Relaxed structures from a DFT study of these cases:
- RuO4 adsorbed on a full inhibitor layer of pyridine (bound by pyridine → C5H4N* + ½ H2; 4.5 per nm²) on bare TiN(100)
- the reaction RuO4 → RuO3* + O* at a full inhibitor layer of pyridine (bound by pyridine → C5H4N* + ½ H2; 4.5 per nm²) on bare TiN(100)
- RuO4 adsorbed on a full inhibitor layer of pyridine (bound by pyridine → C5H4N* + ½ H2; 4.5 per nm²), less one molecule per cell, on bare TiN(100)
- the reaction RuO4 → RuO3* + O* at a full inhibitor layer of pyridine (bound by pyridine → C5H4N* + ½ H2; 4.5 per nm²), less one molecule per cell, on bare TiN(100)

They can include metastable forms and reference structures, such as a clean host or a free molecule. Learned potentials proposed many of the starting structures, and made any amorphous part.

A slab (C40H32N88O4RuTi80), relaxed in r2SCAN+rVV10 with the first 80 atoms held:
245
Lattice="13.3585 0 0 0 13.3585 0 0 0 25" pbc="T T F"
N 0 0 6
N 6.679 0 6
Ti 4.676 0.668 6
Ti 11.355 0.668 6
N 2.672 1.336 6
N 9.351 1.336 6
Ti 0.668 2.004 6
Ti 7.347 2.004 6
N 5.343 2.672 6
N 12.023 2.672 6
Ti 3.34 3.34 6
Ti 10.019 3.34 6
N 1.336 4.008 6
N 8.015 4.008 6
Ti 6.011 4.676 6
Ti 12.691 4.676 6
N 4.008 5.343 6
N 10.687 5.343 6
Ti 2.004 6.011 6
Ti 8.683 6.011 6
N 0 6.679 6
N 6.679 6.679 6
Ti 4.676 7.347 6
Ti 11.355 7.347 6
N 2.672 8.015 6
N 9.351 8.015 6
Ti 0.668 8.683 6
Ti 7.347 8.683 6
N 5.343 9.351 6
N 12.023 9.351 6
Ti 3.34 10.019 6
Ti 10.019 10.019 6
N 1.336 10.687 6
N 8.015 10.687 6
Ti 6.011 11.355 6
Ti 12.691 11.355 6
N 4.008 12.023 6
N 10.687 12.023 6
Ti 2.004 12.691 6
Ti 8.683 12.691 6
Ti 0 0 8.112
Ti 6.679 0 8.112
N 4.676 0.668 8.112
N 11.355 0.668 8.112
Ti 2.672 1.336 8.112
Ti 9.351 1.336 8.112
N 0.668 2.004 8.112
N 7.347 2.004 8.112
Ti 5.343 2.672 8.112
Ti 12.023 2.672 8.112
N 3.34 3.34 8.112
N 10.019 3.34 8.112
Ti 1.336 4.008 8.112
Ti 8.015 4.008 8.112
N 6.011 4.676 8.112
N 12.691 4.676 8.112
Ti 4.008 5.343 8.112
Ti 10.687 5.343 8.112
N 2.004 6.011 8.112
N 8.683 6.011 8.112
Ti 0 6.679 8.112
Ti 6.679 6.679 8.112
N 4.676 7.347 8.112
N 11.355 7.347 8.112
Ti 2.672 8.015 8.112
Ti 9.351 8.015 8.112
N 0.668 8.683 8.112
N 7.347 8.683 8.112
Ti 5.343 9.351 8.112
Ti 12.023 9.351 8.112
N 3.34 10.019 8.112
N 10.019 10.019 8.112
Ti 1.336 10.687 8.112
Ti 8.015 10.687 8.112
N 6.011 11.355 8.112
N 12.691 11.355 8.112
Ti 4.008 12.023 8.112
Ti 10.687 12.023 8.112
N 2.004 12.691 8.112
N 8.683 12.691 8.112
Ti 11.376 0.682 10.218
N 9.345 1.344 10.249
N 12.028 2.684 10.239
Ti 10.009 3.368 10.235
N 8.015 4.019 10.246
Ti 12.709 4.67 10.222
N 10.679 5.363 10.249
Ti 1.978 5.992 10.219
Ti 8.628 6.056 10.241
N 13.355 6.68 10.239
Ti 4.712 7.366 10.228
Ti 11.37 7.369 10.234
N 2.676 8 10.239
N 9.354 8.033 10.239
Ti 0.667 8.676 10.213
Ti 3.349 10.024 10.228
Ti 9.999 10.042 10.238
N 1.334 10.684 10.233
Ti 12.689 11.358 10.216
N 3.999 12.008 10.232
N 10.681 12.04 10.233
Ti 8.648 12.671 10.23
Ti 4.697 0.608 10.316
N 2.688 1.304 10.267
Ti 0.675 1.99 10.255
Ti 7.312 1.996 10.255
N 5.339 2.652 10.267
Ti 3.346 3.27 10.265
N 1.344 3.985 10.256
Ti 6.037 4.682 10.253
N 4.008 5.325 10.255
N 6.67 6.695 10.26
Ti 7.335 8.716 10.267
N 5.334 9.349 10.275
N 12.014 9.361 10.253
N 8.015 10.698 10.263
Ti 5.998 11.354 10.275
Ti 2.029 12.686 10.27
N 0.012 13.355 10.269
N 6.684 13.352 10.25
N 11.35 0.747 12.246
Ti 9.347 1.39 12.224
Ti 4.012 5.288 12.225
Ti 10.704 5.352 12.231
N 0.665 8.668 12.204
N 7.387 8.712 12.221
N 5.946 11.371 12.191
N 12.676 11.38 12.216
N 4.726 0.583 12.32
N 0.687 1.96 12.329
N 7.382 2.001 12.314
N 5.985 4.688 12.328
N 12.673 4.73 12.252
N 2.018 5.953 12.269
N 8.674 6.069 12.31
N 4.629 7.3 12.317
Ti 2.647 7.953 12.329
N 3.262 9.971 12.274
N 10.06 10.062 12.347
N 8.722 12.741 12.32
Ti 2.678 1.293 12.447
Ti 5.379 2.628 12.394
Ti 12.021 2.691 12.401
N 3.346 3.317 12.437
N 10.016 3.372 12.399
Ti 1.326 3.995 12.378
Ti 8.002 4.088 12.357
Ti 0.001 6.709 12.424
N 11.362 7.351 12.4
Ti 9.351 8.021 12.354
Ti 12.015 9.379 12.371
Ti 1.321 10.665 12.384
Ti 10.685 12.059 12.366
N 1.998 12.621 12.359
Ti 13.331 13.345 12.408
Ti 5.333 9.379 12.706
Ti 6.616 6.819 12.802
Ti 8.034 10.695 12.764
Ti 6.728 13.254 12.793
Ti 4.053 11.855 12.886
O 5.955 8.346 14.225
O 4.664 10.521 14.186
O 7.282 11.728 14.221
C 12.67 3.203 14.435
N 0.544 3.807 14.448
N 2.112 7.57 14.387
N 9.069 8.298 14.429
N 12.662 9.848 14.392
C 0.595 10.282 14.409
C 11.193 12.682 14.379
C 2.974 0.747 14.526
N 5.71 2.199 14.47
N 7.828 4.605 14.459
C 0.815 7.134 14.457
N 12.504 13.051 14.491
C 7.088 5.739 14.65
C 8.538 9.576 14.629
C 6.346 1.002 14.65
N 3.533 12.879 14.725
Ru 6.483 10.072 15.027
H 8.952 3.063 15.239
H 9.866 6.559 15.184
H 4.847 3.895 15.269
H 3.884 8.106 15.309
H 9.292 12.667 15.341
C 9.462 7.536 15.443
H 10.913 9.497 15.4
H 2.243 2.482 15.508
C 5.365 2.97 15.506
C 8.381 3.952 15.487
H 2.047 4.73 15.522
C 2.865 7.768 15.477
C 11.943 9.785 15.515
C 10.35 12.854 15.479
C 12.003 3.053 15.65
C 1.082 4.234 15.593
C 1.193 10.498 15.648
C 13.003 0.023 15.684
H 0.698 0.261 15.715
C 2.65 1.499 15.654
H 11.036 2.563 15.657
C 0.254 7.022 15.729
H 2.244 10.743 15.683
H 12.571 6.729 15.824
C 6.653 0.621 15.96
C 6.838 6.142 15.965
C 8.58 10.069 15.98
C 3.74 12.41 15.966
H 6.245 7.034 16.129
H 4.228 11.447 16.056
H 7.119 13.017 16.123
H 8.468 11.122 16.186
O 5.77 10.285 16.619
C 10.86 13.238 16.715
C 12.224 0.092 16.831
C 5.651 2.623 16.812
C 12.575 3.464 16.849
C 0.466 4.062 16.823
C 8.219 4.366 16.797
C 2.351 7.589 16.751
C 9.389 7.942 16.772
C 12.475 10.085 16.755
C 0.463 10.41 16.824
C 2.826 1.018 16.941
C 1.01 7.252 16.872
C 6.315 1.425 17.04
C 7.404 5.465 17.038
C 8.96 9.231 17.034
C 3.377 13.115 17.1
H 5.355 3.278 17.621
H 8.687 3.81 17.6
H 9.713 7.27 17.555
H 2.981 7.768 17.614
H 11.842 10.044 17.633
H 10.202 13.357 17.572
H 0.952 4.42 17.721
H 12.69 0.36 17.771
H 2.545 1.625 17.797
H 12.053 3.316 17.79
H 0.94 10.609 17.779
H 0.555 7.159 17.854
H 8.965 9.619 18.047
H 6.545 1.108 18.052
H 7.226 5.806 18.053
H 3.566 12.678 18.073

A slab (C40H32N88O4RuTi80), relaxed in r2SCAN+rVV10 with the first 80 atoms held:
245
Lattice="13.3585 0 0 0 13.3585 0 0 0 25" pbc="T T F"
N 0 0 6
N 6.679 0 6
Ti 4.676 0.668 6
Ti 11.355 0.668 6
N 2.672 1.336 6
N 9.351 1.336 6
Ti 0.668 2.004 6
Ti 7.347 2.004 6
N 5.343 2.672 6
N 12.023 2.672 6
Ti 3.34 3.34 6
Ti 10.019 3.34 6
N 1.336 4.008 6
N 8.015 4.008 6
Ti 6.011 4.676 6
Ti 12.691 4.676 6
N 4.008 5.343 6
N 10.687 5.343 6
Ti 2.004 6.011 6
Ti 8.683 6.011 6
N 0 6.679 6
N 6.679 6.679 6
Ti 4.676 7.347 6
Ti 11.355 7.347 6
N 2.672 8.015 6
N 9.351 8.015 6
Ti 0.668 8.683 6
Ti 7.347 8.683 6
N 5.343 9.351 6
N 12.023 9.351 6
Ti 3.34 10.019 6
Ti 10.019 10.019 6
N 1.336 10.687 6
N 8.015 10.687 6
Ti 6.011 11.355 6
Ti 12.691 11.355 6
N 4.008 12.023 6
N 10.687 12.023 6
Ti 2.004 12.691 6
Ti 8.683 12.691 6
Ti 0 0 8.112
Ti 6.679 0 8.112
N 4.676 0.668 8.112
N 11.355 0.668 8.112
Ti 2.672 1.336 8.112
Ti 9.351 1.336 8.112
N 0.668 2.004 8.112
N 7.347 2.004 8.112
Ti 5.343 2.672 8.112
Ti 12.023 2.672 8.112
N 3.34 3.34 8.112
N 10.019 3.34 8.112
Ti 1.336 4.008 8.112
Ti 8.015 4.008 8.112
N 6.011 4.676 8.112
N 12.691 4.676 8.112
Ti 4.008 5.343 8.112
Ti 10.687 5.343 8.112
N 2.004 6.011 8.112
N 8.683 6.011 8.112
Ti 0 6.679 8.112
Ti 6.679 6.679 8.112
N 4.676 7.347 8.112
N 11.355 7.347 8.112
Ti 2.672 8.015 8.112
Ti 9.351 8.015 8.112
N 0.668 8.683 8.112
N 7.347 8.683 8.112
Ti 5.343 9.351 8.112
Ti 12.023 9.351 8.112
N 3.34 10.019 8.112
N 10.019 10.019 8.112
Ti 1.336 10.687 8.112
Ti 8.015 10.687 8.112
N 6.011 11.355 8.112
N 12.691 11.355 8.112
Ti 4.008 12.023 8.112
Ti 10.687 12.023 8.112
N 2.004 12.691 8.112
N 8.683 12.691 8.112
Ti 4.68 0.65 10.242
Ti 11.37 0.673 10.217
N 9.348 1.334 10.246
Ti 0.662 1.994 10.243
Ti 7.328 2 10.223
N 5.336 2.666 10.244
N 12.027 2.681 10.24
Ti 3.329 3.305 10.243
Ti 10.022 3.349 10.227
N 8.023 4.013 10.236
Ti 6.03 4.67 10.221
Ti 12.712 4.67 10.218
N 4.004 5.332 10.249
N 10.688 5.357 10.242
Ti 1.979 6.011 10.222
Ti 8.655 6.039 10.217
N 13.356 6.685 10.233
Ti 4.684 7.347 10.241
Ti 11.367 7.375 10.235
N 9.355 8.028 10.243
Ti 0.68 8.682 10.23
Ti 3.326 10.019 10.242
Ti 10.008 10.04 10.236
N 1.336 10.685 10.241
Ti 12.69 11.349 10.229
N 10.682 12.034 10.24
Ti 1.998 12.693 10.248
Ti 8.666 12.667 10.239
N 2.671 1.322 10.252
N 1.339 3.996 10.251
N 6.672 6.679 10.253
N 2.678 8.008 10.261
Ti 7.353 8.688 10.254
N 5.341 9.355 10.278
N 12.021 9.358 10.257
N 8.009 10.682 10.28
Ti 6.023 11.365 10.266
N 4.008 12.015 10.269
N -0.001 13.356 10.259
N 6.681 13.356 10.263
N 4.687 0.668 12.23
Ti 9.356 1.359 12.232
Ti 4.003 5.321 12.233
Ti 10.692 5.354 12.224
N 0.67 8.675 12.215
N 12.678 11.377 12.223
N 11.343 0.734 12.25
N 0.68 1.963 12.308
N 7.391 2.038 12.262
Ti 8.034 4.021 12.338
N 5.982 4.642 12.276
N 12.677 4.726 12.257
N 2.016 5.956 12.263
N 8.72 6.039 12.266
Ti 9.362 8.008 12.349
N 7.308 8.649 12.301
Ti 5.329 9.343 12.295
N 10.058 10.047 12.308
N 1.959 12.655 12.303
Ti 2.662 1.328 12.428
Ti 5.345 2.667 12.36
Ti 12.013 2.695 12.403
N 3.334 3.331 12.432
N 10.024 3.356 12.403
Ti 1.331 3.996 12.371
Ti 6.663 6.652 12.441
Ti 13.341 6.704 12.404
N 4.668 7.321 12.417
N 11.358 7.355 12.414
Ti 2.675 7.972 12.387
Ti 12.024 9.396 12.392
N 3.335 10.009 12.422
Ti 1.36 10.658 12.419
N 6.015 11.35 12.448
Ti 4.007 12.023 12.4
Ti 10.656 12.051 12.395
N 8.68 12.7 12.419
Ti 13.329 13.334 12.398
Ti 6.695 0.015 12.458
Ti 8.017 10.655 12.494
C 3.057 0.586 14.44
N 5.761 2.11 14.409
C 12.708 3.163 14.435
N 0.605 3.718 14.435
N 7.816 4.685 14.39
C 0.727 7.053 14.425
N 2.028 7.476 14.419
N 9.068 8.54 14.395
N 12.69 9.859 14.417
C 0.632 10.266 14.424
C 11.231 12.626 14.404
N 3.691 12.735 14.428
C 6.434 0.918 14.474
C 7.058 5.826 14.467
C 8.444 9.754 14.526
N 12.527 13.054 14.476
H 9.886 6.838 15.233
H 8.939 3.224 15.316
H 4.95 3.755 15.359
C 9.434 7.802 15.45
C 5.494 2.825 15.506
C 8.345 4.119 15.479
H 2.188 4.516 15.493
H 3.765 7.894 15.454
H 10.946 9.562 15.463
H 4.633 11.22 15.454
H 9.408 12.383 15.482
C 1.205 4.059 15.577
C 2.736 7.562 15.551
C 11.995 9.79 15.556
C 4.095 12.157 15.564
C 10.445 12.678 15.554
C 13.059 0.017 15.657
H 0.742 0.303 15.652
C 6.871 0.503 15.733
C 2.813 1.177 15.676
H 2.322 2.138 15.707
H 11.079 2.555 15.684
C 12.068 3 15.663
C 6.748 6.306 15.741
H 12.424 6.566 15.688
C 0.113 6.855 15.658
C 1.264 10.431 15.654
H 2.318 10.668 15.686
H 6.14 7.199 15.838
C 8.199 10.182 15.832
H 7.4 12.923 15.823
O 5.359 9.257 15.859
H 7.633 11.087 16.004
C 9.258 8.237 16.749
C 12.331 0.008 16.838
C 5.895 2.425 16.768
C 0.62 3.86 16.818
C 8.122 4.619 16.751
C 0.825 6.987 16.844
C 2.176 7.296 16.791
C 12.57 10.01 16.794
C 0.569 10.289 16.846
C 3.845 12.707 16.811
C 10.983 13.055 16.779
C 3.181 0.561 16.864
C 6.61 1.243 16.88
C 12.697 3.334 16.859
C 7.274 5.709 16.884
C 8.626 9.456 16.94
H 5.657 3.037 17.628
H 8.57 4.132 17.608
H 9.583 7.622 17.578
Ru 5.232 9.476 17.583
H 1.154 4.145 17.715
H 2.777 7.395 17.685
H 11.957 9.946 17.685
H 4.189 12.201 17.702
H 10.364 13.078 17.671
H 12.823 0.271 17.766
H 6.94 0.882 17.849
H 2.973 1.036 17.818
H 12.196 3.177 17.808
H 0.335 6.832 17.799
H 1.091 10.409 17.789
H 7.035 6.125 17.856
H 8.427 9.83 17.938
O 3.582 9.764 17.972
O 6.143 10.863 18.046
O 5.794 8.051 18.359

A slab (C40H32N88O4RuTi80), relaxed in r2SCAN+rVV10 with the first 80 atoms held:
245
Lattice="13.3585 0 0 0 13.3585 0 0 0 25" pbc="T T F"
N 0 0 6
N 6.679 0 6
Ti 4.676 0.668 6
Ti 11.355 0.668 6
N 2.672 1.336 6
N 9.351 1.336 6
Ti 0.668 2.004 6
Ti 7.347 2.004 6
N 5.343 2.672 6
N 12.023 2.672 6
Ti 3.34 3.34 6
Ti 10.019 3.34 6
N 1.336 4.008 6
N 8.015 4.008 6
Ti 6.011 4.676 6
Ti 12.691 4.676 6
N 4.008 5.343 6
N 10.687 5.343 6
Ti 2.004 6.011 6
Ti 8.683 6.011 6
N 0 6.679 6
N 6.679 6.679 6
Ti 4.676 7.347 6
Ti 11.355 7.347 6
N 2.672 8.015 6
N 9.351 8.015 6
Ti 0.668 8.683 6
Ti 7.347 8.683 6
N 5.343 9.351 6
N 12.023 9.351 6
Ti 3.34 10.019 6
Ti 10.019 10.019 6
N 1.336 10.687 6
N 8.015 10.687 6
Ti 6.011 11.355 6
Ti 12.691 11.355 6
N 4.008 12.023 6
N 10.687 12.023 6
Ti 2.004 12.691 6
Ti 8.683 12.691 6
Ti 0 0 8.112
Ti 6.679 0 8.112
N 4.676 0.668 8.112
N 11.355 0.668 8.112
Ti 2.672 1.336 8.112
Ti 9.351 1.336 8.112
N 0.668 2.004 8.112
N 7.347 2.004 8.112
Ti 5.343 2.672 8.112
Ti 12.023 2.672 8.112
N 3.34 3.34 8.112
N 10.019 3.34 8.112
Ti 1.336 4.008 8.112
Ti 8.015 4.008 8.112
N 6.011 4.676 8.112
N 12.691 4.676 8.112
Ti 4.008 5.343 8.112
Ti 10.687 5.343 8.112
N 2.004 6.011 8.112
N 8.683 6.011 8.112
Ti 0 6.679 8.112
Ti 6.679 6.679 8.112
N 4.676 7.347 8.112
N 11.355 7.347 8.112
Ti 2.672 8.015 8.112
Ti 9.351 8.015 8.112
N 0.668 8.683 8.112
N 7.347 8.683 8.112
Ti 5.343 9.351 8.112
Ti 12.023 9.351 8.112
N 3.34 10.019 8.112
N 10.019 10.019 8.112
Ti 1.336 10.687 8.112
Ti 8.015 10.687 8.112
N 6.011 11.355 8.112
N 12.691 11.355 8.112
Ti 4.008 12.023 8.112
Ti 10.687 12.023 8.112
N 2.004 12.691 8.112
N 8.683 12.691 8.112
Ti 4.675 0.655 10.238
Ti 11.372 0.677 10.223
N 9.351 1.34 10.25
Ti 7.33 2.004 10.228
N 5.336 2.665 10.246
Ti 3.328 3.299 10.249
Ti 10.024 3.356 10.235
N 8.025 4.016 10.248
Ti 6.034 4.665 10.221
Ti 12.711 4.67 10.232
N 4.003 5.327 10.246
Ti 1.974 6.005 10.222
Ti 8.663 6.039 10.229
N 6.674 6.675 10.24
N 13.355 6.682 10.247
Ti 4.682 7.339 10.225
Ti 11.366 7.37 10.248
N 2.675 8.007 10.243
Ti 0.672 8.678 10.23
Ti 7.362 8.682 10.234
Ti 3.314 10.021 10.228
Ti 10.011 10.035 10.238
N 1.33 10.685 10.243
Ti 12.688 11.347 10.236
Ti 6.024 11.374 10.244
N 4.005 12.016 10.246
N 10.683 12.034 10.244
Ti 1.992 12.697 10.249
Ti 8.673 12.676 10.232
N 6.681 0.004 10.257
N 2.671 1.32 10.266
Ti 0.665 1.992 10.252
N 12.028 2.682 10.252
N 1.339 3.992 10.254
N 10.69 5.359 10.256
N 9.358 8.028 10.26
N 5.34 9.355 10.251
N 12.019 9.355 10.257
N 8.011 10.685 10.257
N 13.355 13.355 10.26
N 4.685 0.661 12.233
Ti 9.36 1.357 12.238
Ti 4 5.328 12.228
N 0.676 8.672 12.216
Ti 5.336 9.338 12.238
N 12.675 11.367 12.23
N 11.338 0.732 12.264
N 0.686 1.95 12.309
N 7.391 2.046 12.265
N 5.979 4.64 12.269
N 12.687 4.727 12.276
Ti 10.696 5.373 12.25
N 2.026 5.955 12.264
N 8.716 6.047 12.281
Ti 2.69 8.004 12.35
N 7.298 8.649 12.264
N 10.044 10.044 12.323
N 1.959 12.653 12.312
Ti 6.693 0.029 12.442
Ti 5.335 2.67 12.363
Ti 12.011 2.706 12.431
N 3.338 3.322 12.443
N 10.026 3.362 12.42
Ti 1.349 3.974 12.376
Ti 8.032 4.029 12.362
Ti 0.028 6.693 12.444
Ti 6.654 6.66 12.408
N 4.672 7.329 12.395
N 11.36 7.358 12.434
Ti 9.336 8.039 12.386
Ti 12.02 9.36 12.39
N 3.337 10.007 12.406
Ti 1.334 10.674 12.427
Ti 7.989 10.695 12.43
N 6.01 11.351 12.416
Ti 4.014 11.991 12.351
Ti 10.661 12.03 12.407
N 8.677 12.707 12.408
Ti 13.319 13.35 12.403
Ti 2.684 1.282 12.472
N 5.73 2.082 14.416
N 0.679 3.652 14.424
N 7.741 4.743 14.425
C 6.961 5.873 14.438
N 2.151 7.571 14.385
N 8.869 8.674 14.448
N 12.698 9.705 14.407
C 0.574 10.285 14.443
C 11.282 12.526 14.425
N 3.771 12.57 14.392
C 3.146 0.424 14.515
C 6.472 0.929 14.466
C 12.761 3.146 14.457
C 0.891 7.039 14.46
C 8.177 9.857 14.453
N 12.534 13.074 14.463
H 4.724 10.945 15.232
H 3.898 8.165 15.304
H 4.842 3.674 15.384
H 2.347 4.334 15.427
H 11.074 8.945 15.409
C 4.223 11.885 15.449
C 5.437 2.775 15.52
H 8.843 3.341 15.466
C 1.35 3.917 15.546
H 9.648 7.071 15.51
C 2.913 7.738 15.471
C 12.042 9.403 15.531
C 13.074 0.079 15.627
H 0.713 0.493 15.584
C 8.201 4.212 15.56
C 9.106 8.009 15.584
H 9.58 11.967 15.588
C 10.567 12.41 15.616
C 7.01 0.575 15.706
C 12.172 2.963 15.706
C 6.547 6.362 15.675
C 0.4 6.733 15.729
H 5.92 7.246 15.707
C 7.661 10.301 15.672
C 1.132 10.535 15.695
H 7.052 11.197 15.685
C 2.973 0.898 15.819
H 11.159 2.578 15.767
H 12.756 6.332 15.838
H 2.109 10.99 15.753
H 7.671 13.078 15.766
H 2.492 1.856 15.97
C 2.473 7.399 16.738
C 4.058 12.331 16.746
C 5.881 2.395 16.774
C 0.814 3.688 16.804
C 7.857 4.711 16.808
C 8.701 8.478 16.826
C 12.558 9.646 16.788
C 11.12 12.805 16.829
C 12.408 13.313 16.836
C 3.407 0.185 16.929
C 6.718 1.293 16.86
C 12.874 3.214 16.882
C 6.986 5.785 16.865
O 10.856 5.85 16.89
C 1.18 6.909 16.868
C 7.942 9.636 16.864
C 0.458 10.221 16.867
H 5.615 2.981 17.643
H 3.119 7.541 17.595
H 4.431 11.745 17.577
H 12.895 0.27 17.75
H 1.39 3.917 17.692
H 8.256 4.244 17.698
H 8.951 7.916 17.719
H 11.987 9.371 17.666
H 7.14 0.997 17.815
H 12.405 3.041 17.843
H 6.683 6.191 17.824
H 0.772 6.65 17.84
H 7.566 10.016 17.809
H 0.914 10.424 17.832
H 10.56 12.705 17.753
H 3.256 0.583 17.927
Ru 10.857 5.513 18.581
O 10.359 3.886 18.824
O 12.444 5.739 19.19
O 9.752 6.579 19.346

A slab (C40H32N88O4RuTi80), relaxed in r2SCAN+rVV10 with the first 80 atoms held:
245
Lattice="13.3585 0 0 0 13.3585 0 0 0 25" pbc="T T F"
N 0 0 6
N 6.679 0 6
Ti 4.676 0.668 6
Ti 11.355 0.668 6
N 2.672 1.336 6
N 9.351 1.336 6
Ti 0.668 2.004 6
Ti 7.347 2.004 6
N 5.343 2.672 6
N 12.023 2.672 6
Ti 3.34 3.34 6
Ti 10.019 3.34 6
N 1.336 4.008 6
N 8.015 4.008 6
Ti 6.011 4.676 6
Ti 12.691 4.676 6
N 4.008 5.343 6
N 10.687 5.343 6
Ti 2.004 6.011 6
Ti 8.683 6.011 6
N 0 6.679 6
N 6.679 6.679 6
Ti 4.676 7.347 6
Ti 11.355 7.347 6
N 2.672 8.015 6
N 9.351 8.015 6
Ti 0.668 8.683 6
Ti 7.347 8.683 6
N 5.343 9.351 6
N 12.023 9.351 6
Ti 3.34 10.019 6
Ti 10.019 10.019 6
N 1.336 10.687 6
N 8.015 10.687 6
Ti 6.011 11.355 6
Ti 12.691 11.355 6
N 4.008 12.023 6
N 10.687 12.023 6
Ti 2.004 12.691 6
Ti 8.683 12.691 6
Ti 0 0 8.112
Ti 6.679 0 8.112
N 4.676 0.668 8.112
N 11.355 0.668 8.112
Ti 2.672 1.336 8.112
Ti 9.351 1.336 8.112
N 0.668 2.004 8.112
N 7.347 2.004 8.112
Ti 5.343 2.672 8.112
Ti 12.023 2.672 8.112
N 3.34 3.34 8.112
N 10.019 3.34 8.112
Ti 1.336 4.008 8.112
Ti 8.015 4.008 8.112
N 6.011 4.676 8.112
N 12.691 4.676 8.112
Ti 4.008 5.343 8.112
Ti 10.687 5.343 8.112
N 2.004 6.011 8.112
N 8.683 6.011 8.112
Ti 0 6.679 8.112
Ti 6.679 6.679 8.112
N 4.676 7.347 8.112
N 11.355 7.347 8.112
Ti 2.672 8.015 8.112
Ti 9.351 8.015 8.112
N 0.668 8.683 8.112
N 7.347 8.683 8.112
Ti 5.343 9.351 8.112
Ti 12.023 9.351 8.112
N 3.34 10.019 8.112
N 10.019 10.019 8.112
Ti 1.336 10.687 8.112
Ti 8.015 10.687 8.112
N 6.011 11.355 8.112
N 12.691 11.355 8.112
Ti 4.008 12.023 8.112
Ti 10.687 12.023 8.112
N 2.004 12.691 8.112
N 8.683 12.691 8.112
Ti 4.679 0.65 10.242
Ti 11.37 0.672 10.217
N 9.348 1.335 10.247
Ti 0.662 1.995 10.244
Ti 7.327 2 10.223
N 5.336 2.666 10.245
N 12.026 2.68 10.24
Ti 3.328 3.305 10.244
Ti 10.022 3.35 10.226
N 8.022 4.013 10.236
Ti 6.031 4.669 10.221
Ti 12.712 4.67 10.219
N 4.004 5.331 10.249
N 10.688 5.357 10.243
Ti 1.979 6.01 10.222
Ti 8.656 6.039 10.218
N 13.356 6.685 10.235
Ti 4.684 7.345 10.239
Ti 11.367 7.375 10.235
N 9.355 8.028 10.244
Ti 0.679 8.682 10.23
Ti 3.325 10.019 10.24
Ti 10.008 10.04 10.237
N 1.335 10.685 10.242
Ti 12.689 11.349 10.229
N 10.682 12.034 10.241
Ti 1.997 12.694 10.248
Ti 8.665 12.668 10.238
N 2.671 1.322 10.254
N 1.338 3.996 10.252
N 6.672 6.679 10.253
N 2.678 8.008 10.26
Ti 7.354 8.689 10.252
N 5.34 9.354 10.275
N 12.021 9.359 10.258
N 8.01 10.683 10.28
Ti 6.023 11.365 10.264
N 4.008 12.015 10.267
N -0.001 13.356 10.259
N 6.68 13.356 10.263
N 4.687 0.668 12.23
Ti 9.355 1.36 12.233
Ti 4.002 5.321 12.233
Ti 10.692 5.354 12.226
N 0.67 8.675 12.215
N 12.678 11.377 12.223
N 11.342 0.733 12.251
N 0.68 1.963 12.306
N 7.39 2.039 12.26
Ti 8.034 4.021 12.34
N 5.982 4.642 12.276
N 12.677 4.726 12.257
N 2.017 5.956 12.261
N 8.72 6.04 12.266
N 7.308 8.649 12.297
Ti 5.33 9.343 12.289
N 10.057 10.047 12.31
N 1.959 12.655 12.302
Ti 2.664 1.325 12.432
Ti 5.344 2.668 12.361
Ti 12.011 2.695 12.403
N 3.334 3.33 12.434
N 10.024 3.357 12.405
Ti 1.332 3.994 12.372
Ti 6.661 6.653 12.438
Ti 13.343 6.705 12.407
N 4.669 7.321 12.416
N 11.359 7.355 12.416
Ti 2.677 7.972 12.385
Ti 9.362 8.01 12.351
Ti 12.023 9.397 12.394
N 3.336 10.008 12.421
Ti 1.361 10.658 12.421
N 6.015 11.35 12.447
Ti 4.007 12.02 12.397
Ti 10.654 12.052 12.398
N 8.679 12.701 12.419
Ti 13.33 13.334 12.398
Ti 6.694 0.016 12.456
Ti 8.014 10.657 12.493
C 3.065 0.575 14.442
N 5.761 2.111 14.41
C 12.707 3.16 14.435
N 0.605 3.712 14.435
N 7.816 4.694 14.391
C 0.738 7.052 14.427
N 2.04 7.473 14.414
N 9.057 8.545 14.397
N 12.691 9.854 14.417
C 0.634 10.262 14.425
C 11.237 12.622 14.407
N 3.7 12.724 14.423
C 6.442 0.923 14.472
C 7.053 5.832 14.465
C 8.425 9.756 14.527
N 12.531 13.056 14.471
H 9.884 6.848 15.237
H 8.949 3.244 15.321
H 4.947 3.752 15.364
H 3.787 7.877 15.44
H 4.658 11.209 15.442
C 5.499 2.826 15.508
C 8.349 4.135 15.482
H 2.192 4.502 15.494
C 2.757 7.549 15.541
C 9.425 7.81 15.453
H 10.949 9.551 15.462
H 9.427 12.352 15.503
C 13.072 0.015 15.65
H 0.754 0.307 15.637
C 1.208 4.046 15.577
C 11.997 9.778 15.556
C 4.12 12.146 15.554
C 10.461 12.66 15.565
C 6.901 0.518 15.727
C 2.835 1.165 15.681
H 2.343 2.126 15.718
H 11.08 2.547 15.684
C 12.069 2.991 15.663
C 6.739 6.314 15.737
H 12.444 6.564 15.7
C 0.132 6.851 15.664
C 1.266 10.423 15.655
H 2.319 10.663 15.688
H 6.127 7.204 15.833
C 8.169 10.18 15.832
H 7.444 12.945 15.811
O 5.344 9.258 15.944
H 7.594 11.081 16.001
C 5.915 2.433 16.767
C 0.623 3.844 16.819
C 8.124 4.638 16.752
C 0.855 6.975 16.845
C 2.206 7.279 16.784
C 9.244 8.245 16.752
C 12.574 9.99 16.794
C 0.572 10.272 16.847
C 3.888 12.699 16.803
C 11.008 13.032 16.788
C 12.354 13.354 16.836
C 3.221 0.551 16.864
C 6.646 1.259 16.874
C 12.7 3.32 16.859
C 7.268 5.722 16.883
C 8.602 9.458 16.941
H 5.681 3.044 17.628
H 8.576 4.157 17.611
H 9.573 7.634 17.582
H 1.159 4.123 17.716
H 2.814 7.366 17.674
Ru 5.195 9.452 17.666
H 11.962 9.92 17.686
H 4.246 12.198 17.691
H 10.399 13.042 17.686
H 12.853 0.256 17.762
H 6.993 0.907 17.84
H 3.027 1.026 17.821
H 12.201 3.158 17.809
H 0.371 6.815 17.803
H 1.094 10.386 17.791
H 7.025 6.138 17.854
H 8.399 9.833 17.938
O 3.551 9.782 18.046
O 6.147 10.799 18.16
O 5.702 7.998 18.424
